Relaxed structures: Pt(111) on Ta2O5(111) (B-type pentoxide structure)

The metal film is strained to fit the substrate, and the learned potential PET-MAD placed it. DFT then relaxed the substrate's upper half and the film's two nearest planes, with the rest of the film rigid.

The substrate's slab alone (60 O and 24 Ta atoms), relaxed in r2SCAN+rVV10:
84
Lattice="6.3819 7.3254 0 -7.2874 7.3254 0 0 0 29.2041" pbc="T T F"
O -4.645 8.37 5.5
O 2.19 8.37 5.5
O -6.774 6.979 5.936
O 0.061 6.979 5.936
O -4.421 4.797 5.952
O 2.413 4.797 5.952
O 0.587 2.85 6.247
O 0.134 10.175 6.247
O -2.36 2.781 6.409
Ta -4.764 6.576 6.381
Ta 2.071 6.576 6.381
Ta -4.797 9.995 6.421
Ta 2.038 9.995 6.421
O -2.813 10.106 6.409
O -2.901 6.971 7.013
O 3.934 6.97 7.013
O -1.029 4.953 7.202
O -1.481 12.278 7.202
Ta -1.045 6.835 7.433
Ta 5.79 6.835 7.433
Ta -0.874 3.128 7.468
Ta -1.327 10.454 7.468
O -5.647 6.394 7.989
O 1.188 6.394 7.989
O -4.906 9.376 8.139
O 1.929 9.375 8.139
O -0.198 1.28 8.318
O -0.65 8.605 8.318
O 0.588 3.772 9.036
O 0.135 11.097 9.036
O -1.99 3.111 9.109
O -2.442 10.436 9.109
O -1.056 6.126 9.492
O -1.509 13.452 9.492
Ta 1.219 1.891 9.84
O -3.92 5.445 9.83
O 2.915 5.445 9.83
Ta 1.007 5.528 9.813
Ta 0.767 9.217 9.84
Ta 0.554 12.854 9.813
O -5.733 7.46 10.263
O 1.102 7.46 10.263
O -2.856 8.037 10.404
O 3.978 8.036 10.404
Ta -2.268 2.664 10.826
Ta -2.485 6.279 10.811
Ta 4.35 6.279 10.81
O -4.656 10.023 10.836
Ta -2.722 9.99 10.826
O 2.179 10.023 10.835
O -0.277 2.119 11.064
O -0.73 9.444 11.064
O 0.639 5.051 11.563
O 0.185 12.377 11.563
O -1.919 4.396 11.655
O -2.373 11.721 11.655
O -1.157 6.858 12.308
O 5.677 6.858 12.307
O -3.745 6.137 12.486
O 3.09 6.138 12.486
O -2.786 9.116 12.823
O 4.049 9.117 12.824
O -5.631 8.596 13.115
O 1.202 8.599 13.113
Ta -0.308 1.282 13.23
Ta -0.458 5.016 13.223
Ta -0.761 8.607 13.229
Ta -0.912 12.342 13.223
O -0.261 3.217 13.563
O -0.716 10.543 13.562
Ta -4.16 9.068 14.074
Ta 2.672 9.07 14.072
Ta -3.854 5.636 14.208
Ta 2.981 5.638 14.207
O 1.001 5.574 14.254
O 0.547 12.899 14.254
O -1.983 5.323 14.393
O -2.436 12.649 14.393
O 2.883 3.528 14.564
O 2.431 10.853 14.568
O -0.586 0.807 14.874
O -1.042 8.136 14.874
O -3.914 7.424 15.028
O 2.92 7.427 15.027

The substrate's slab alone (60 O and 24 Ta atoms), relaxed in r2SCAN+rVV10:
84
Lattice="6.3819 7.3254 0 -7.2874 7.3254 0 0 0 29.2041" pbc="T T F"
O -4.645 8.37 5.5
O 2.19 8.37 5.5
O -6.774 6.979 5.936
O 0.061 6.979 5.936
O -4.421 4.797 5.952
O 2.413 4.797 5.952
O 0.587 2.85 6.247
O 0.134 10.175 6.247
O -2.36 2.781 6.409
Ta -4.764 6.576 6.381
Ta 2.071 6.576 6.381
Ta -4.797 9.995 6.421
Ta 2.038 9.995 6.421
O -2.813 10.106 6.409
O -2.901 6.971 7.013
O 3.934 6.97 7.013
O -1.029 4.953 7.202
O -1.481 12.278 7.202
Ta -1.045 6.835 7.433
Ta 5.79 6.835 7.433
Ta -0.874 3.128 7.468
Ta -1.327 10.454 7.468
O -5.647 6.394 7.989
O 1.188 6.394 7.989
O -4.906 9.376 8.139
O 1.929 9.375 8.139
O -0.198 1.28 8.318
O -0.65 8.605 8.318
O 0.588 3.772 9.036
O 0.135 11.097 9.036
O -1.99 3.111 9.109
O -2.442 10.436 9.109
O -1.056 6.126 9.492
O -1.509 13.452 9.492
Ta 1.219 1.891 9.84
O -3.92 5.445 9.83
O 2.915 5.445 9.83
Ta 1.007 5.528 9.813
Ta 0.767 9.217 9.84
Ta 0.554 12.854 9.813
O -5.733 7.46 10.263
O 1.102 7.46 10.263
O -2.856 8.037 10.404
O 3.978 8.036 10.404
Ta -2.306 2.683 10.839
Ta -2.499 6.288 10.827
Ta 4.335 6.288 10.827
Ta -2.759 10.008 10.839
O -4.685 10.059 10.811
O 2.149 10.059 10.811
O -0.258 2.06 11.168
O -0.711 9.385 11.168
O -1.886 4.407 11.632
O 0.685 5.067 11.561
O -2.339 11.733 11.632
O 0.232 12.392 11.561
O -1.101 6.898 12.345
O 5.734 6.898 12.345
O -3.676 6.123 12.532
O 3.158 6.123 12.532
O -2.946 9.121 12.663
O 3.889 9.121 12.663
Ta -0.262 1.354 13.222
Ta -0.414 5.06 13.211
Ta -0.714 8.679 13.222
Ta -0.867 12.385 13.211
O -0.267 3.235 13.467
O -0.72 10.56 13.466
O -5.693 8.538 13.639
O 1.142 8.538 13.639
Ta -3.783 5.515 14.248
Ta 3.052 5.515 14.248
O 1.064 5.409 14.27
Ta -3.83 8.933 14.268
Ta 3.004 8.933 14.268
O 0.611 12.735 14.27
O -1.88 5.336 14.426
O -2.333 12.661 14.426
O -1.816 8.53 14.716
O 5.019 8.53 14.716
O -4.167 10.711 14.707
O 2.668 10.711 14.707
O -3.941 7.147 15.16
O 2.893 7.147 15.16

The strained film alone (60 Pt atoms), relaxed in r2SCAN+rVV10:
60
Lattice="6.3819 7.3254 0 -7.2874 7.3254 0 0 0 29.2041" pbc="T T F"
Pt -2.887 3.616 17.235
Pt -0.153 3.616 17.235
Pt 2.581 3.616 17.235
Pt -4.405 6.057 17.235
Pt -1.671 6.058 17.235
Pt 1.063 6.057 17.235
Pt 3.797 6.057 17.235
Pt -5.923 8.499 17.235
Pt -3.189 8.499 17.235
Pt -0.455 8.499 17.235
Pt 2.279 8.499 17.235
Pt 5.013 8.499 17.235
Pt -1.973 10.941 17.235
Pt 0.761 10.941 17.235
Pt -0.757 13.383 17.235
Pt 0.002 2.026 19.499
Pt -4.25 4.468 19.499
Pt -1.516 4.468 19.499
Pt 1.218 4.468 19.499
Pt -5.768 6.91 19.499
Pt -3.034 6.91 19.499
Pt -0.3 6.91 19.499
Pt 2.434 6.91 19.499
Pt 5.168 6.91 19.499
Pt -4.551 9.352 19.499
Pt -1.818 9.352 19.499
Pt 0.916 9.352 19.499
Pt 3.65 9.352 19.499
Pt -3.335 11.793 19.499
Pt -0.602 11.793 19.499
Pt 0.141 0.421 21.734
Pt -1.377 2.863 21.734
Pt 1.357 2.863 21.734
Pt -2.895 5.305 21.734
Pt -0.161 5.305 21.734
Pt 2.573 5.305 21.734
Pt -4.412 7.747 21.734
Pt -1.679 7.747 21.734
Pt 1.055 7.747 21.734
Pt 3.789 7.747 21.734
Pt -3.196 10.188 21.734
Pt -0.463 10.188 21.734
Pt 2.271 10.188 21.734
Pt -1.981 12.63 21.734
Pt 0.753 12.63 21.734
Pt -2.794 3.677 24
Pt -0.06 3.677 24
Pt 2.674 3.677 24
Pt -4.312 6.119 24
Pt -1.578 6.119 24
Pt 1.156 6.119 24
Pt 3.89 6.119 24
Pt -5.83 8.56 24
Pt -3.096 8.56 24
Pt -0.362 8.56 24
Pt 2.372 8.56 24
Pt 5.106 8.56 24
Pt -1.88 11.002 24
Pt 0.854 11.002 24
Pt -0.664 13.444 24
